Relaxed structures from a DFT study of CHOH adsorbed on Al/Ni-terminated NiAl(110)

They can include metastable forms and reference structures, such as a clean host or a free molecule. Learned potentials proposed many of the starting structures, and made any amorphous part.

A slab (Al32CH2Ni32O), relaxed in rev-vdW-DF2 with the first 32 atoms held:
68
Lattice="9.9787 0 0 -3.3262 9.408 0 0 0 22.5" pbc="T T F"
Ni 0 0 6
Al 2.495 0 6
Ni 4.989 0 6
Al 7.484 0 6
Al -0.832 2.352 6
Ni 1.663 2.352 6
Al 4.158 2.352 6
Ni 6.652 2.352 6
Ni -1.663 4.704 6
Al 0.832 4.704 6
Ni 3.326 4.704 6
Al 5.821 4.704 6
Al -2.495 7.056 6
Ni 0 7.056 6
Al 2.495 7.056 6
Ni 4.989 7.056 6
Al 0.832 1.176 8.037
Ni 3.326 1.176 8.037
Al 5.821 1.176 8.037
Ni 8.316 1.176 8.037
Ni 0 3.528 8.037
Al 2.495 3.528 8.037
Ni 4.989 3.528 8.037
Al 7.484 3.528 8.037
Al -0.832 5.88 8.037
Ni 1.663 5.88 8.037
Al 4.158 5.88 8.037
Ni 6.653 5.88 8.037
Ni -1.663 8.232 8.037
Al 0.832 8.232 8.037
Ni 3.326 8.232 8.037
Al 5.821 8.232 8.037
Ni 5.002 0.007 10.037
Ni 6.661 2.35 10.034
Al 4.158 2.361 10.03
Al 9.145 2.352 10.034
Ni -1.655 4.691 10.042
Ni 3.312 4.705 10.036
Al 5.803 4.717 10.048
Ni -0.004 7.044 10.037
Ni 4.984 7.067 10.033
Al 7.476 7.053 10.033
Ni 0.015 0.033 10.081
Al 7.495 0.014 10.079
Ni 1.641 2.329 10.078
Al 0.822 4.688 10.081
Al 2.489 7.06 10.054
Al -0.813 9.395 10.06
Ni 3.389 1.205 11.954
Ni 4.944 3.532 11.974
Ni 1.663 5.9 11.978
Ni 6.634 5.917 11.976
Ni -1.672 8.171 11.96
Ni 3.308 8.227 11.98
Ni 8.346 1.318 12.082
Ni -0.115 3.442 12.078
Al 2.465 3.544 12.14
Al 7.371 3.603 12.1
Al 5.796 8.25 12.123
Al 0.972 1.09 12.24
Al 5.845 1.187 12.164
Al -0.833 5.856 12.162
Al 4.143 5.889 12.161
Al 0.821 8.239 12.164
C -0.689 2.265 13.509
O 0.501 1.462 14.078
H 8.768 2.636 14.401
H 0.164 0.7 14.597

A slab (Al32CH2Ni32O), relaxed in rev-vdW-DF2 with the first 32 atoms held:
68
Lattice="9.9787 0 0 -3.3262 9.408 0 0 0 22.5" pbc="T T F"
Ni 0 0 6
Al 2.495 0 6
Ni 4.989 0 6
Al 7.484 0 6
Al -0.832 2.352 6
Ni 1.663 2.352 6
Al 4.158 2.352 6
Ni 6.652 2.352 6
Ni -1.663 4.704 6
Al 0.832 4.704 6
Ni 3.326 4.704 6
Al 5.821 4.704 6
Al -2.495 7.056 6
Ni 0 7.056 6
Al 2.495 7.056 6
Ni 4.989 7.056 6
Al 0.832 1.176 8.037
Ni 3.326 1.176 8.037
Al 5.821 1.176 8.037
Ni 8.316 1.176 8.037
Ni 0 3.528 8.037
Al 2.495 3.528 8.037
Ni 4.989 3.528 8.037
Al 7.484 3.528 8.037
Al -0.832 5.88 8.037
Ni 1.663 5.88 8.037
Al 4.158 5.88 8.037
Ni 6.653 5.88 8.037
Ni -1.663 8.232 8.037
Al 0.832 8.232 8.037
Ni 3.326 8.232 8.037
Al 5.821 8.232 8.037
Al 7.482 0.01 10.043
Ni 9.969 0.001 10.015
Al -0.831 2.362 10.044
Ni 6.639 2.363 10.045
Ni -1.66 4.707 10.028
Al 0.826 4.704 10.044
Ni 3.325 4.71 10.023
Al 5.823 4.717 10.034
Al 7.469 7.047 10.027
Al 2.484 7.051 10.045
Ni 4.988 7.055 10.016
Al 2.497 0.001 10.077
Ni 1.68 2.34 10.054
Al 4.154 2.346 10.082
Ni -0.007 7.082 10.069
Ni 1.668 9.4 10.095
Ni 5.009 3.605 11.945
Ni -1.766 8.182 11.934
Ni 3.339 8.222 11.916
Ni 8.309 1.206 11.958
Ni -0.013 3.548 11.974
Ni 1.647 5.856 11.97
Ni 6.636 5.893 11.972
Al 0.771 1.182 12.143
Ni 3.204 1.235 12.057
Al 5.838 1.228 12.209
Al 2.486 3.554 12.155
Al 7.482 3.554 12.168
Al -0.855 5.88 12.171
Al 4.141 5.902 12.161
Al 5.78 8.248 12.162
Al 0.822 8.164 12.257
C 3.92 0.254 13.573
O 5.26 0.879 14.016
H 3.29 0.237 14.47
H 5.798 0.19 14.464

A slab (Al32CH2Ni32O), relaxed in rev-vdW-DF2 with the first 32 atoms held:
68
Lattice="9.9787 0 0 -3.3262 9.408 0 0 0 22.5" pbc="T T F"
Ni 0 0 6
Al 2.495 0 6
Ni 4.989 0 6
Al 7.484 0 6
Al -0.832 2.352 6
Ni 1.663 2.352 6
Al 4.158 2.352 6
Ni 6.652 2.352 6
Ni -1.663 4.704 6
Al 0.832 4.704 6
Ni 3.326 4.704 6
Al 5.821 4.704 6
Al -2.495 7.056 6
Ni 0 7.056 6
Al 2.495 7.056 6
Ni 4.989 7.056 6
Al 0.832 1.176 8.037
Ni 3.326 1.176 8.037
Al 5.821 1.176 8.037
Ni 8.316 1.176 8.037
Ni 0 3.528 8.037
Al 2.495 3.528 8.037
Ni 4.989 3.528 8.037
Al 7.484 3.528 8.037
Al -0.832 5.88 8.037
Ni 1.663 5.88 8.037
Al 4.158 5.88 8.037
Ni 6.653 5.88 8.037
Ni -1.663 8.232 8.037
Al 0.832 8.232 8.037
Ni 3.326 8.232 8.037
Al 5.821 8.232 8.037
Al 2.494 0.007 10.04
Ni 4.981 0.004 10.015
Ni 6.655 2.345 10.042
Ni 1.645 2.36 10.044
Al 4.152 2.366 10.043
Ni -1.664 4.707 10.02
Al 0.834 4.716 10.037
Ni 3.328 4.712 10.031
Al 5.815 4.708 10.043
Al 2.481 7.05 10.03
Ni -0.001 7.054 10.019
Al 7.477 7.05 10.044
Al 7.482 0.002 10.068
Al 9.137 2.34 10.095
Ni 4.986 7.088 10.073
Ni 6.654 9.4 10.096
Ni 0.023 3.597 11.95
Ni -1.649 8.222 11.917
Ni 3.231 8.191 11.935
Ni 3.32 1.204 11.954
Ni 4.971 3.556 11.97
Ni 1.65 5.896 11.975
Ni 6.637 5.857 11.968
Al 5.744 1.191 12.15
Ni 8.136 1.218 12.056
Al 0.871 1.196 12.205
Al 2.489 3.551 12.167
Al 7.474 3.553 12.15
Al -0.846 5.893 12.159
Al 4.138 5.889 12.174
Al 0.796 8.246 12.16
Al 5.835 8.174 12.265
C 8.863 0.259 13.572
O 0.183 0.935 14.013
H -0.053 1.803 14.409
H 8.249 0.151 14.475

A slab (Al32CH2Ni32O), relaxed in rev-vdW-DF2 with the first 32 atoms held:
68
Lattice="9.9787 0 0 -3.3262 9.408 0 0 0 22.5" pbc="T T F"
Ni 0 0 6
Al 2.495 0 6
Ni 4.989 0 6
Al 7.484 0 6
Al -0.832 2.352 6
Ni 1.663 2.352 6
Al 4.158 2.352 6
Ni 6.652 2.352 6
Ni -1.663 4.704 6
Al 0.832 4.704 6
Ni 3.326 4.704 6
Al 5.821 4.704 6
Al -2.495 7.056 6
Ni 0 7.056 6
Al 2.495 7.056 6
Ni 4.989 7.056 6
Al 0.832 1.176 8.037
Ni 3.326 1.176 8.037
Al 5.821 1.176 8.037
Ni 8.316 1.176 8.037
Ni 0 3.528 8.037
Al 2.495 3.528 8.037
Ni 4.989 3.528 8.037
Al 7.484 3.528 8.037
Al -0.832 5.88 8.037
Ni 1.663 5.88 8.037
Al 4.158 5.88 8.037
Ni 6.653 5.88 8.037
Ni -1.663 8.232 8.037
Al 0.832 8.232 8.037
Ni 3.326 8.232 8.037
Al 5.821 8.232 8.037
Ni 4.984 0.004 10.033
Ni 6.652 2.339 10.024
Ni 3.325 4.714 10.03
Ni 0.01 7.058 10.03
Al 2.502 7.067 10.047
Ni 4.995 7.052 10.033
Al 4.149 9.396 10.047
Ni 6.64 9.404 10.024
Al 2.491 0.005 10.053
Al -0.825 2.361 10.091
Ni 1.642 2.37 10.062
Al 4.151 2.356 10.052
Ni -1.639 4.69 10.062
Al 0.827 4.697 10.095
Al 5.826 4.702 10.053
Al -2.489 7.051 10.052
Ni 8.283 1.13 11.968
Ni 3.325 1.181 11.973
Ni 4.985 3.528 11.98
Ni 1.701 5.934 11.964
Ni 6.657 5.881 11.973
Ni -1.662 8.228 11.98
Ni 3.326 8.232 11.991
Al 0.836 1.145 12.119
Al 2.515 3.539 12.142
Al 7.453 3.522 12.119
Al -0.828 5.902 12.142
Al 5.817 1.176 12.176
Ni -0.004 3.523 12.219
Al 4.168 5.883 12.174
Al 0.831 8.243 12.174
Al 5.822 8.228 12.176
C -0.043 3.467 14.051
H 8.848 1.928 14.257
H 0.47 4.193 14.705
O -0.658 2.596 14.834

A slab (Al32CH2Ni32O), relaxed in rev-vdW-DF2 with the first 32 atoms held:
68
Lattice="9.9787 0 0 -3.3262 9.408 0 0 0 22.5" pbc="T T F"
Ni 0 0 6
Al 2.495 0 6
Ni 4.989 0 6
Al 7.484 0 6
Al -0.832 2.352 6
Ni 1.663 2.352 6
Al 4.158 2.352 6
Ni 6.652 2.352 6
Ni -1.663 4.704 6
Al 0.832 4.704 6
Ni 3.326 4.704 6
Al 5.821 4.704 6
Al -2.495 7.056 6
Ni 0 7.056 6
Al 2.495 7.056 6
Ni 4.989 7.056 6
Al 0.832 1.176 8.037
Ni 3.326 1.176 8.037
Al 5.821 1.176 8.037
Ni 8.316 1.176 8.037
Ni 0 3.528 8.037
Al 2.495 3.528 8.037
Ni 4.989 3.528 8.037
Al 7.484 3.528 8.037
Al -0.832 5.88 8.037
Ni 1.663 5.88 8.037
Al 4.158 5.88 8.037
Ni 6.653 5.88 8.037
Ni -1.663 8.232 8.037
Al 0.832 8.232 8.037
Ni 3.326 8.232 8.037
Al 5.821 8.232 8.037
Ni 4.986 0.007 10.029
Ni 6.663 2.344 10.038
Ni 1.675 2.355 10.025
Ni 3.318 4.71 10.034
Ni 8.308 4.705 10.03
Ni 4.99 7.044 10.025
Al 7.485 0.001 10.056
Al -0.832 2.351 10.056
Al 4.165 2.36 10.058
Al 0.83 4.708 10.053
Al 5.816 4.694 10.058
Al -2.485 7.069 10.087
Ni -0.02 7.07 10.066
Al 2.49 7.056 10.053
Ni -3.309 9.396 10.053
Al -0.841 9.395 10.087
Ni 3.347 1.204 11.972
Ni 8.331 1.165 11.998
Ni 0.002 3.536 11.983
Ni 4.991 3.527 11.996
Ni 1.653 5.887 11.984
Ni 6.633 5.851 11.972
Ni 3.319 8.228 11.983
Al 0.831 1.223 12.093
Al -0.833 5.851 12.124
Al 0.859 8.243 12.123
Al 5.777 8.217 12.093
Al 5.83 1.178 12.171
Al 2.497 3.538 12.172
Al 7.485 3.519 12.171
Al 4.149 5.874 12.172
Ni -1.691 8.252 12.241
C -1.687 8.252 14.076
H -3.214 9.326 14.495
H -0.924 7.718 14.672
O -2.497 8.823 14.959
